Relaxed surfaces of BaMnO2 (I-42d)

Miller indices refer to the conventional cell with roughly a = 6.0 Å, c = 7.8 Å. A slab's termination, or an adsorbate's site, needn't be the most stable one. Unless it was free, the lattice is the bulk crystal's, which may come from another functional.

A (101) slab (12 Ba, 12 Mn and 24 O atoms), relaxed in r2SCAN with the first 18 atoms held:
48
Lattice="5.9524 0 0 0 9.5331 0 0 0 29.7484" pbc="T T F"
O 4.001 3.352 12.549
O 1.025 8.118 12.549
Ba 0 1.696 13.131
Ba 2.976 6.462 13.131
O 1.488 4.517 14.074
O 4.464 9.283 14.074
Mn 2.976 3.15 14.293
Mn 0 7.916 14.293
O 1.952 1.494 14.874
O 4.928 6.26 14.874
Mn 0 4.604 15.455
Mn 2.976 9.371 15.455
O 4.464 3.237 15.675
O 1.488 8.004 15.675
Ba 0 1.292 16.618
Ba 2.976 6.058 16.618
O 1.025 4.402 17.199
O 4.001 9.168 17.199
O 1.053 2.405 7.962
Ba 0.482 4.681 8.243
Ba 2.988 1.059 8.56
O 4.738 3.554 9.61
O 1.826 8.551 9.583
Mn 0.069 1.937 9.653
Mn 2.875 6.992 9.862
O 2.005 5.28 10.272
O 4.987 0.524 10.508
Mn 0.085 8.345 10.696
Mn 3.09 3.609 10.773
O 1.629 2.234 10.918
O 4.488 7.036 10.958
Ba 5.932 5.028 11.893
Ba 2.959 0.28 12.013
Ba 5.936 7.474 17.735
Ba 2.956 2.724 17.856
O 1.51 0.715 18.789
O 4.608 5.522 18.833
Mn 0.115 4.146 18.976
Mn 3.061 8.941 19.052
O 2.01 7.228 19.241
O 4.982 2.475 19.476
Mn 5.852 0.763 19.887
O 1.766 4.194 20.135
Mn 3.044 5.815 20.096
O 4.8 8.738 20.167
Ba 0.009 6.699 21.189
Ba 3.462 3.071 21.507
O 4.028 5.349 21.788

A (101) slab (6 Ba, 6 Mn and 12 O atoms), relaxed in r2SCAN with the first 8 atoms held:
24
Lattice="5.6194 0 0 2.4669 5.049 0 0 0 29.1672" pbc="T T F"
O 6.277 1.618 12.549
Ba 6.648 4.151 13.131
O 3.467 3.919 14.074
Mn 1.371 0.856 14.293
O 3.319 0.864 14.874
Mn 4.181 2.611 15.455
O 6.129 2.072 15.675
Ba 6.991 4.365 16.618
O 5.121 4.623 8.335
Ba 3.516 2.545 8.422
O 5.66 2.227 9.652
Mn 6.134 4.086 9.722
O 2.34 3.984 10.411
Mn 0.934 0.724 10.698
O 2.914 0.22 11.007
Ba 3.823 2.409 11.992
O 3.635 3.377 17.228
Ba 1.77 1.221 17.804
O 6.199 3.115 19.176
Mn 4.179 3.34 19.232
O 2.952 4.911 19.673
Mn 6.589 4.866 19.871
O 3.451 1.591 19.953
Ba 1.258 1.624 21.257

A (110) slab (6 Ba, 6 Mn and 12 O atoms), relaxed in r2SCAN:
24
Lattice="5.6194 0 0 -0.6857 5.5774 0 0 0 26.9779" pbc="T T F"
Ba 5.181 2.596 7.997
O 4.051 5.548 8.017
Mn 2.93 0.231 8.479
O 1.719 1.677 8.798
O 1.91 4.662 10.061
Mn 2.476 2.758 10.347
Ba -0.581 5.518 10.351
O 4.483 2.393 10.477
O 1.615 2.27 12.114
Mn 5.273 2.715 12.37
Ba 2.188 5.55 12.49
O 4.519 4.513 12.885
O 4.862 1.724 14.093
Ba 2.531 2.761 14.488
Mn 4.93 5.503 14.608
O 1.272 5.059 14.865
O 4.14 5.181 16.501
Ba -0.238 2.729 16.628
Mn 2.133 5.546 16.632
O 2.253 1.873 16.917
O 1.376 4.466 18.181
Mn 2.588 3.02 18.499
O 4.394 2.759 18.961
Ba 4.838 5.385 18.981

A (102) slab (14 Ba, 14 Mn and 28 O atoms), relaxed in r2SCAN with the first 24 atoms held:
56
Lattice="5.9524 0 0 0 14.0418 0 0 0 25.7613" pbc="T T F"
O 1.488 8.62 11.057
Ba 2.976 2.962 11.302
O 1.025 4.717 11.302
Ba 2.976 6.472 11.302
Mn 2.976 9.983 11.302
O 1.952 11.738 11.302
Mn 2.976 13.493 11.302
O 1.488 0.813 11.548
O 4.464 13.118 12.635
Mn 0 0.438 12.881
O 4.928 2.194 12.881
Mn 0 3.949 12.881
Ba 0 7.459 12.881
O 4.001 9.215 12.881
Ba 0 10.97 12.881
O 4.464 5.311 13.126
O 1.488 3.574 14.213
Ba 2.976 1.426 14.459
Mn 2.976 4.936 14.459
O 1.952 6.691 14.459
Mn 2.976 8.447 14.459
Ba 2.976 11.957 14.459
O 1.025 13.712 14.459
O 1.488 9.809 14.705
Ba 2.894 11.633 8.007
O 1.33 13.562 8.081
Ba 2.999 8.111 8.278
O 1.21 9.948 8.306
Mn 2.693 0.804 8.418
Mn 2.84 4.399 8.409
O 2.158 2.609 8.666
O 1.837 5.991 8.682
O 4.491 4.208 9.456
Ba 5.856 1.973 9.612
Mn 0.073 5.518 9.616
Mn 0.044 8.94 9.616
O 4.011 13.997 9.55
O 4.312 10.183 9.726
Ba 5.94 12.31 9.759
O 4.98 7.239 9.861
O 4.98 11.19 15.901
Ba 5.94 6.12 16.003
O 4.311 8.246 16.035
Ba 5.856 2.415 16.15
Mn 0.044 9.489 16.145
Mn 0.073 12.911 16.146
O 4.011 4.432 16.211
O 4.492 0.179 16.305
O 2.158 1.778 17.095
O 1.837 12.439 17.08
Mn 2.694 3.583 17.344
Mn 2.84 14.03 17.352
O 1.209 8.481 17.455
Ba 2.999 10.318 17.483
O 1.33 4.867 17.681
Ba 2.894 6.796 17.754

A (103) slab (20 Ba, 20 Mn and 40 O atoms), relaxed in r2SCAN with the first 30 atoms held:
80
Lattice="10.1212 0 0 -3.5006 11.3784 0 0 0 27.2547" pbc="T T F"
Mn 0.608 3.301 11.623
Mn -1.142 8.99 11.623
O 1.417 5.107 12.088
O -0.333 10.796 12.088
Ba 3.919 4.319 12.196
Ba 2.168 10.009 12.196
O 6.75 1.005 12.482
O 5 6.694 12.482
Ba 7.229 5.338 12.768
Ba 5.479 11.027 12.768
O 0.484 1.706 12.876
O -1.266 7.395 12.876
Mn 2.168 0.667 13.341
Mn 0.418 6.356 13.341
O 3.522 2.156 13.627
O 1.772 7.845 13.627
Mn 5.479 1.685 13.914
Mn 3.728 7.375 13.914
O 6.287 3.491 14.378
O 4.537 9.18 14.378
Ba 8.789 2.704 14.486
Ba 7.038 8.393 14.486
O -0.251 5.078 14.773
O -2.001 10.768 14.773
Ba 1.978 3.722 15.059
Ba 0.228 9.412 15.059
O 5.355 0.09 15.167
O 3.604 5.78 15.167
Mn 5.288 4.741 15.632
Mn 3.538 10.43 15.632
Ba 8.65 1.861 7.818
Ba 6.967 8.854 8.035
O 5.483 10.739 7.954
O -1.301 10.361 8.433
O 0.122 3.668 8.502
Mn 1.908 3.933 9.076
Mn 0.364 9.703 9.055
Mn 4.016 10.555 9.317
O 3.498 4.997 9.398
Mn 5.406 5.221 9.467
O 1.999 10.658 9.492
O 6.675 6.65 9.62
Ba -0.993 5.693 9.837
Ba 0.872 0.349 10.071
O 8.334 0.972 10.059
O 0.105 8.059 10.148
Ba 4.459 1.381 10.472
O 2.175 2.556 10.472
O 5.961 3.612 10.52
Ba 2.466 7.093 10.503
O 4.145 9.069 10.678
Mn 5.73 7.922 11.037
Mn 7.487 2.376 11.153
O 7.037 9.401 11.319
O 8.811 3.793 11.615
O 8.344 0.544 15.649
O 6.652 6.187 15.803
Mn 0.118 0.117 16.082
Mn -1.585 5.692 16.197
Ba 3.229 1.021 16.732
O 0.692 1.979 16.69
O -0.948 7.533 16.681
Ba 1.525 6.774 16.772
O 4.621 3.193 16.946
O 2.763 8.963 16.876
Ba 5.079 7.808 17.234
O 6.829 9.875 17.198
Ba 6.901 1.961 17.351
O 8.463 4.131 17.637
Mn 0.166 3.56 17.77
O 1.87 4.44 17.795
O 0.108 10.128 17.822
Mn -1.577 8.952 17.988
Mn 3.795 4.503 18.157
Mn 2.013 10.246 18.201
O 3.609 11.127 18.768
O 4.917 5.851 18.852
O 7.216 8.273 19.348
Ba 7.266 5.873 19.371
Ba 5.961 10.516 19.381
